Relaxed point defects in BN (Fmm2)

Each is one defect in a periodic cell, named by the atoms that it adds and removes. Nearby atoms may have rearranged, and its site needn't be the most stable one. Unless it was free, the lattice is the bulk crystal's, which may come from another functional.

One interstitial H atom (B48HN48, charge +1), loosely relaxed in r2SCAN+rVV10:
97
Lattice="-7.5061 -6.5874 0 7.5061 -6.5874 0 0 -6.5874 8.6534" pbc="T T T"
B -3.748 -9.877 0.34
B -1.249 -9.879 0.34
B 1.255 -9.876 0.34
B 3.755 -9.873 0.339
B -1.254 -3.309 0.336
B 1.26 -3.309 0.336
N 0.001 -13.465 1.101
N -5 -6.554 1.091
N -2.502 -6.55 1.095
N 0.002 -6.566 1.093
N 2.497 -6.561 1.089
N 4.996 -6.578 1.097
H 0.022 -1.34 1.138
B -1.311 -13.209 1.847
B 1.311 -13.19 1.847
N -3.751 -9.872 1.782
N -1.248 -9.892 1.783
N 1.253 -9.888 1.783
N 3.755 -9.869 1.782
B -1.248 -6.56 1.812
B 1.25 -6.564 1.816
B 3.734 -6.557 1.82
B -3.74 -6.541 1.82
N -1.246 -3.277 1.782
N 1.25 -3.275 1.781
B -4.997 -9.867 2.506
B -2.499 -9.874 2.504
B 0.004 -9.875 2.506
B 2.506 -9.87 2.505
B 5.003 -9.868 2.506
B 0.003 -3.311 2.513
N -1.257 -13.153 3.259
N 1.252 -13.135 3.259
N -1.253 -6.556 3.253
N 1.246 -6.56 3.257
N 3.751 -6.552 3.258
N -3.748 -6.537 3.258
N -5.002 -9.865 3.945
N -2.499 -9.867 3.945
N 0.002 -9.867 3.947
N 2.504 -9.865 3.946
N 5.007 -9.865 3.945
N 0.002 -3.297 3.949
B -2.515 -13.135 3.989
B -0.002 -13.146 3.987
B 2.515 -13.124 3.984
B -0.004 -6.559 3.975
B 2.496 -6.552 3.974
B -2.496 -6.548 3.98
B -6.25 -9.874 4.67
B -3.749 -9.863 4.666
B -1.248 -9.863 4.667
B 1.254 -9.863 4.667
B 3.756 -9.863 4.666
B 6.256 -9.875 4.67
N -2.507 -13.134 5.424
N 0.001 -13.144 5.418
N 2.502 -13.134 5.418
N -2.505 -6.553 5.422
N 0 -6.557 5.42
N 2.5 -6.548 5.416
N -1.248 -16.461 6.111
N 1.254 -16.46 6.11
B -3.758 -13.141 6.141
B -1.253 -13.144 6.14
B 1.254 -13.144 6.145
B 3.751 -13.145 6.142
N -3.751 -9.862 6.108
N -1.248 -9.863 6.11
N 1.253 -9.864 6.11
N 3.755 -9.866 6.108
B -1.253 -6.56 6.126
B 1.253 -6.556 6.128
B 0.004 -16.465 6.831
B -5 -9.867 6.83
B -2.5 -9.869 6.827
B 0.004 -9.868 6.826
B 2.507 -9.872 6.828
B 5.006 -9.87 6.829
N -6.259 -13.166 7.582
N -1.254 -13.15 7.58
N 1.247 -13.152 7.584
N 3.757 -13.158 7.586
N 6.254 -13.171 7.58
N -3.754 -13.149 7.586
B -0.002 -6.639 8.243
N -2.499 -16.464 8.272
N 0.002 -16.478 8.274
N 2.505 -16.459 8.273
B -4.997 -13.156 8.297
B -0.004 -13.154 8.305
B 2.499 -13.153 8.301
B 4.997 -13.169 8.302
B -2.498 -13.147 8.306
N -2.5 -9.88 8.271
N 0.002 -9.87 8.275
N 2.506 -9.884 8.272

O in place of one N atom (B48N47O, charge -1), loosely relaxed in r2SCAN+rVV10:
96
Lattice="-7.5061 -6.5874 0 7.5061 -6.5874 0 0 -6.5874 8.6534" pbc="T T T"
B -5.011 -6.554 0.234
B -2.507 -6.565 0.227
B 0.003 -6.59 0.23
B 2.51 -6.561 0.231
B 5.013 -6.542 0.235
B 0.002 -0.215 0.197
N 1.252 -10.15 1.22
N -1.257 -10.127 1.219
N -3.752 -9.868 1.221
N 3.747 -9.878 1.222
N -1.255 -3.295 1.221
N 1.251 -3.292 1.222
O 0 -13.662 1.608
N -0.001 -6.585 1.671
N -2.523 -6.545 1.667
N 2.527 -6.539 1.671
N -5.055 -6.403 1.661
N 5.061 -6.385 1.659
B -2.485 -9.979 1.933
B 2.481 -9.993 1.933
B -5 -9.864 1.941
B 4.998 -9.869 1.941
B -0.002 -3.281 1.941
B -0.008 -10.545 1.985
B 1.138 -12.889 2.363
B -1.125 -12.844 2.362
B -1.261 -6.581 2.386
B 1.263 -6.577 2.384
B -3.793 -6.483 2.38
B 3.802 -6.471 2.379
N -0.001 -10.062 3.41
N -2.502 -9.958 3.385
N 2.499 -9.966 3.385
N -5.005 -9.866 3.384
N 5.003 -9.868 3.384
N -0.001 -3.289 3.383
N -1.223 -13.068 3.819
N 1.227 -13.08 3.819
N -1.255 -6.582 3.829
N 1.258 -6.577 3.827
N -3.769 -6.514 3.826
N 3.768 -6.5 3.826
B -1.237 -9.955 4.104
B 1.235 -9.959 4.104
B -6.255 -9.87 4.106
B -3.747 -9.889 4.101
B 3.745 -9.892 4.101
B 6.254 -9.869 4.105
B -2.475 -13.105 4.532
B 2.478 -13.115 4.537
B -2.513 -6.563 4.542
B 0.003 -6.605 4.543
B 2.515 -6.556 4.544
B 0.001 -13.11 4.561
N -6.256 -9.89 5.549
N -3.754 -9.861 5.548
N 3.752 -9.863 5.548
N 6.255 -9.888 5.548
N -1.253 -9.857 5.555
N 1.25 -9.863 5.555
N -5.001 -13.167 5.992
N 0 -13.165 6.007
N 2.497 -13.157 5.992
N 5.004 -13.171 5.99
N -2.494 -13.15 5.988
N -0.001 -6.632 5.989
B 0 -16.514 6.278
B -5.005 -9.879 6.273
B -2.501 -9.858 6.269
B -0.001 -9.862 6.27
B 2.5 -9.86 6.268
B 5.004 -9.877 6.272
B -3.746 -13.164 6.711
B -1.249 -13.163 6.721
B 1.25 -13.167 6.72
B 3.752 -13.166 6.712
B -1.25 -6.626 6.71
B 1.251 -6.627 6.707
N -0.002 -16.605 7.711
N -2.503 -16.482 7.712
N 2.499 -16.49 7.714
N -2.504 -9.861 7.713
N -0.001 -9.859 7.716
N 2.501 -9.857 7.712
N -6.261 -13.265 8.157
N 6.264 -13.258 8.159
N -3.76 -13.161 8.158
N -1.253 -13.167 8.165
N 1.256 -13.17 8.164
N 3.759 -13.154 8.159
B -3.758 -9.88 8.435
B -1.253 -9.871 8.434
B 1.253 -9.869 8.435
B 3.756 -9.873 8.434
B -1.25 -16.592 8.454
B 1.247 -16.604 8.455

O in place of one N atom (B48N47O, atomic moments summing to 0.5 μB), loosely relaxed in r2SCAN+rVV10:
96
Lattice="-7.5061 -6.5874 0 7.5061 -6.5874 0 0 -6.5874 8.6534" pbc="T T T"
B 0.026 -13.24 0.228
B -4.979 -6.642 0.249
B -2.484 -6.609 0.256
B 0.013 -6.606 0.255
B 2.514 -6.617 0.254
B 5.007 -6.593 0.273
N -3.768 -9.871 1.19
N 1.23 -9.935 1.193
N 3.736 -9.914 1.19
N -1.27 -9.792 1.184
N -1.266 -3.31 1.19
N 1.237 -3.301 1.19
O 0.063 -13.296 1.671
N -4.989 -6.649 1.693
N -2.489 -6.6 1.699
N 0.013 -6.597 1.698
N 2.512 -6.614 1.695
N 5.016 -6.527 1.692
B -5.016 -9.888 1.911
B -0.026 -9.89 1.915
B 2.485 -9.911 1.912
B 4.989 -9.895 1.911
B -2.513 -9.846 1.911
B -0.015 -3.313 1.911
B 1.295 -13.241 2.421
B -1.262 -12.76 2.432
B -3.73 -6.616 2.423
B -1.234 -6.596 2.42
B 1.266 -6.602 2.418
B 3.773 -6.583 2.408
N -5.019 -9.885 3.353
N 2.487 -9.894 3.354
N 4.989 -9.893 3.352
N -2.518 -9.845 3.354
N -0.014 -9.839 3.358
N -0.014 -3.308 3.352
N 1.252 -13.191 3.843
N -1.235 -13.117 3.864
N -3.74 -6.605 3.862
N -1.238 -6.592 3.863
N 1.265 -6.592 3.863
N 3.77 -6.566 3.858
B -6.269 -9.897 4.074
B -3.766 -9.876 4.075
B -1.265 -9.86 4.072
B 1.235 -9.869 4.074
B 3.74 -9.889 4.073
B 6.24 -9.886 4.074
B -2.477 -13.172 4.578
B -0.009 -13.181 4.58
B 2.511 -13.191 4.575
B -2.485 -6.598 4.587
B 0.016 -6.595 4.58
B 2.524 -6.588 4.575
N -6.27 -9.901 5.516
N -3.768 -9.892 5.518
N -1.266 -9.882 5.517
N 1.236 -9.885 5.518
N 3.738 -9.888 5.516
N 6.241 -9.888 5.516
N -4.99 -13.192 6.023
N -2.489 -13.206 6.027
N 0.012 -13.21 6.024
N 2.511 -13.197 6.017
N 5.021 -13.188 6.032
N 0.015 -6.603 6.028
B -0.014 -16.479 6.238
B -5.019 -9.903 6.238
B -2.516 -9.896 6.237
B -0.015 -9.891 6.236
B 2.488 -9.891 6.237
B 4.99 -9.882 6.236
B -3.736 -13.202 6.741
B -1.239 -13.202 6.745
B 1.261 -13.205 6.744
B 3.763 -13.2 6.744
B 1.269 -6.617 6.736
B -1.233 -6.6 6.752
N -2.518 -16.457 7.678
N -0.015 -16.475 7.68
N 2.485 -16.503 7.681
N -2.518 -9.906 7.681
N -0.015 -9.898 7.68
N 2.487 -9.892 7.681
N -6.238 -13.238 8.191
N -3.738 -13.208 8.189
N -1.239 -13.191 8.189
N 1.262 -13.201 8.186
N 3.765 -13.21 8.185
N 6.278 -13.189 8.207
B 1.234 -16.498 8.403
B -1.267 -16.429 8.403
B -3.769 -9.911 8.402
B -1.266 -9.903 8.401
B 1.237 -9.898 8.4
B 3.74 -9.879 8.401

Si in place of one B atom (B47N48Si, charge +1), loosely relaxed in r2SCAN+rVV10:
96
Lattice="-7.5061 -6.5874 0 7.5061 -6.5874 0 0 -6.5874 8.6534" pbc="T T T"
B -1.289 -10 0.377
B 1.282 -9.997 0.377
B -3.763 -9.856 0.359
B 3.757 -9.854 0.36
B -1.253 -3.251 0.353
B 1.247 -3.251 0.352
N -2.496 -6.625 1.089
N 0.005 -6.647 1.091
N 2.503 -6.622 1.088
N -5.002 -6.471 1.087
N 5.01 -6.468 1.086
N 0.005 -12.817 1.216
N -1.257 -9.903 1.796
N 1.248 -9.898 1.795
N -3.76 -9.849 1.798
N 3.752 -9.845 1.799
B -3.748 -6.584 1.805
B -1.245 -6.63 1.811
B 1.256 -6.629 1.812
B 3.757 -6.583 1.804
N -1.253 -3.247 1.796
N 1.247 -3.248 1.795
B -1.264 -13.042 1.857
B 1.274 -13.042 1.859
B -2.516 -9.861 2.524
B -0.004 -9.898 2.525
B 2.509 -9.859 2.523
B -5.013 -9.846 2.519
B 5.007 -9.845 2.519
B -0.002 -3.255 2.514
N -3.754 -6.639 3.243
N 3.764 -6.64 3.242
N -1.253 -13.214 3.274
N 1.26 -13.211 3.277
N -1.25 -6.619 3.25
N 1.256 -6.618 3.252
B -2.502 -13.245 3.982
B 0.004 -13.229 3.991
B 2.513 -13.245 3.982
N -5.011 -9.857 3.962
N -2.509 -9.865 3.962
N -0.004 -9.885 3.958
N 2.501 -9.867 3.961
N 5.004 -9.86 3.962
B -2.507 -6.64 3.958
B 0.003 -6.581 3.965
B 2.516 -6.639 3.955
N -0.003 -3.269 3.96
B -6.26 -9.867 4.674
B -3.76 -9.874 4.682
B -1.256 -9.876 4.683
B 1.25 -9.877 4.682
B 3.754 -9.875 4.681
B 6.254 -9.868 4.674
N -2.496 -13.271 5.419
N 0.004 -13.268 5.427
N 2.502 -13.274 5.419
N -2.513 -6.632 5.396
N 2.522 -6.63 5.393
N 0.006 -6.478 5.41
N -1.252 -16.501 6.128
N 1.244 -16.503 6.128
B -1.246 -13.268 6.141
B 1.255 -13.269 6.142
B -3.74 -13.233 6.132
B 3.748 -13.236 6.132
N -3.76 -9.892 6.127
N -1.255 -9.869 6.123
N 1.248 -9.869 6.122
N 3.752 -9.89 6.125
B -1.277 -6.466 6.093
B 1.289 -6.462 6.094
B -0.004 -16.591 6.806
B -5.001 -9.912 6.843
B -2.503 -9.871 6.846
B -0.002 -9.86 6.845
B 2.497 -9.87 6.845
B 4.994 -9.91 6.843
N -6.139 -12.821 7.512
N 6.151 -12.829 7.512
N -1.24 -13.269 7.582
N 1.248 -13.271 7.584
N -3.726 -13.214 7.576
N 3.734 -13.217 7.576
Si 0.005 -18.91 8.297
N -0.004 -16.951 8.288
N -2.501 -16.495 8.29
N 2.493 -16.493 8.29
B -2.483 -13.235 8.302
B 0.004 -13.246 8.305
B 2.493 -13.236 8.302
B -4.949 -13.043 8.291
B 4.96 -13.047 8.29
N -2.509 -9.846 8.288
N -0.004 -9.841 8.286
N 2.501 -9.846 8.287

Si in place of one B atom (B47N48Si, charge -1), loosely relaxed in r2SCAN+rVV10:
96
Lattice="-7.5061 -6.5874 0 7.5061 -6.5874 0 0 -6.5874 8.6534" pbc="T T T"
Si -0.299 -12.348 0.004
B 4.874 -6.759 0.004
B -2.599 -6.569 0.027
B -0.101 -6.597 0.028
B 2.392 -6.64 0.026
B -5.103 -6.375 0.01
N -3.658 -9.988 1.407
N -1.157 -9.902 1.424
N 3.839 -9.854 1.406
N 1.336 -9.823 1.4
N -1.164 -3.294 1.406
N 1.342 -3.326 1.406
N 4.911 -6.66 1.462
N -2.602 -6.563 1.469
N -0.096 -6.589 1.469
N 2.407 -6.624 1.469
N -5.113 -6.438 1.465
N -0.111 -13.01 1.569
B -4.903 -9.929 2.12
B -2.392 -9.912 2.12
B 2.583 -9.858 2.123
B 5.091 -9.888 2.128
B 0.074 -9.834 2.129
B 0.091 -3.301 2.125
B -1.353 -13.2 2.23
B 1.147 -13.09 2.216
B -1.348 -6.599 2.185
B 1.155 -6.598 2.188
B 3.663 -6.638 2.184
B -3.862 -6.542 2.176
N -4.914 -9.887 3.566
N -2.415 -9.863 3.575
N 2.588 -9.891 3.571
N 5.091 -9.921 3.57
N 0.09 -9.829 3.58
N -3.86 -6.61 3.618
N -1.349 -6.62 3.626
N 1.157 -6.583 3.629
N 3.661 -6.638 3.629
N 0.087 -3.292 3.566
N -1.357 -13.281 3.665
N 1.158 -13.217 3.653
B -3.662 -9.872 4.289
B -1.163 -9.857 4.292
B 1.338 -9.873 4.295
B 3.842 -9.92 4.295
B 6.345 -9.906 4.298
B -6.164 -9.847 4.286
B -2.61 -6.654 4.33
B 2.411 -6.603 4.345
B -2.604 -13.247 4.37
B -0.097 -13.238 4.368
B 2.406 -13.217 4.359
B -0.097 -6.591 4.351
N -1.156 -16.501 5.734
N 3.844 -9.95 5.735
N -3.664 -9.857 5.733
N -1.163 -9.877 5.737
N 1.341 -9.905 5.737
N -6.159 -9.767 5.721
N -2.601 -13.21 5.807
N -0.099 -13.218 5.808
N 2.401 -13.231 5.798
N -2.62 -6.732 5.762
N -0.103 -6.57 5.791
N 2.413 -6.567 5.782
B 0.097 -16.343 6.462
B 3.648 -13.288 6.509
B -3.851 -13.154 6.519
B -1.349 -13.205 6.527
B 1.152 -13.207 6.523
B 5.102 -10.003 6.474
B -2.413 -9.873 6.455
B 0.091 -9.891 6.457
B 2.597 -9.942 6.458
B -4.914 -9.783 6.452
B -1.377 -6.728 6.487
B 1.166 -6.44 6.501
N -2.396 -16.734 7.893
N 2.602 -16.318 7.893
N 0.108 -16.245 7.878
N 6.084 -13.403 7.904
N -6.299 -12.751 7.903
N 2.601 -9.957 7.899
N -2.412 -9.879 7.897
N 0.093 -9.899 7.897
N 3.626 -13.314 7.952
N -1.35 -13.171 7.964
N 1.148 -13.173 7.962
N -3.847 -13.11 7.96
B -1.051 -16.942 8.62
B 1.337 -16.292 8.598
B 3.877 -10.032 8.608
B -1.158 -9.876 8.616
B 1.35 -9.916 8.616
B -3.662 -9.823 8.615

Si in place of one B atom (B47N48Si, atomic moments summing to 0.5 μB), relaxed in r2SCAN+rVV10:
96
Lattice="-7.5061 -6.5874 0 7.5061 -6.5874 0 0 -6.5874 8.6534" pbc="T T T"
Si -0.033 -12.503 0.348
B -4.978 -6.589 0.349
B 4.939 -6.631 0.348
B -2.504 -6.601 0.362
B -0.019 -6.569 0.363
B 2.465 -6.617 0.362
N 3.773 -9.859 1.085
N -3.733 -9.839 1.086
N -1.235 -9.691 1.088
N 1.274 -9.722 1.087
N -1.23 -3.31 1.085
N 1.271 -3.303 1.085
B -4.984 -9.877 1.805
B 5.026 -9.89 1.804
B -2.483 -9.787 1.807
B 2.525 -9.813 1.807
B 0.021 -9.732 1.808
N -5.024 -6.565 1.801
N -2.519 -6.578 1.802
N -0.02 -6.56 1.803
N 2.48 -6.592 1.803
N 4.984 -6.59 1.8
B 0.021 -3.307 1.805
N -0.02 -13.111 1.918
B -3.773 -6.588 2.517
B -1.269 -6.575 2.522
B 1.231 -6.579 2.522
B 3.736 -6.604 2.518
B -1.284 -13.197 2.568
B 1.245 -13.183 2.567
N -4.984 -9.889 3.248
N 2.523 -9.861 3.248
N 5.024 -9.899 3.247
N -2.483 -9.843 3.248
N 0.02 -9.812 3.248
N 0.02 -3.307 3.249
N -1.28 -13.262 3.997
N 1.241 -13.25 3.996
B -6.234 -9.886 3.969
B -3.733 -9.88 3.97
B 1.272 -9.857 3.969
B 3.775 -9.891 3.97
B 6.276 -9.889 3.969
B -1.231 -9.849 3.969
N -3.779 -6.623 3.957
N -1.272 -6.599 3.961
N 1.233 -6.598 3.961
N 3.74 -6.633 3.957
B -2.527 -13.242 4.699
B -0.019 -13.24 4.702
B 2.488 -13.236 4.699
B -2.531 -6.639 4.667
B -0.019 -6.599 4.68
B 2.492 -6.638 4.668
N -6.235 -9.86 5.412
N -3.734 -9.894 5.412
N -1.23 -9.894 5.41
N 1.271 -9.897 5.411
N 3.775 -9.895 5.412
N 6.277 -9.86 5.411
B 0.021 -16.394 6.131
N -5.001 -13.262 6.101
N 4.961 -13.279 6.1
N -2.516 -13.23 6.135
N -0.02 -13.207 6.138
N 2.477 -13.237 6.135
B -4.984 -9.861 6.133
B -2.481 -9.895 6.132
B 0.021 -9.899 6.133
B 2.524 -9.895 6.133
B 5.027 -9.859 6.133
N -0.02 -6.6 6.122
B 3.722 -13.26 6.846
B -3.761 -13.241 6.846
B -1.303 -6.64 6.81
B 1.264 -6.613 6.81
B -1.267 -13.2 6.856
B 1.228 -13.205 6.855
N -2.479 -16.405 7.576
N 2.521 -16.411 7.575
N 0.021 -16.295 7.57
N -2.483 -9.894 7.574
N 0.021 -9.903 7.575
N 2.524 -9.887 7.575
N 6.134 -13.176 8.23
N -6.172 -13.112 8.229
B -1.23 -16.321 8.296
B 1.274 -16.329 8.295
N 3.699 -13.264 8.288
N -3.74 -13.235 8.289
N -1.263 -13.169 8.295
N 1.223 -13.177 8.295
B -3.732 -9.859 8.296
B -1.23 -9.896 8.296
B 1.272 -9.892 8.296
B 3.775 -9.847 8.297
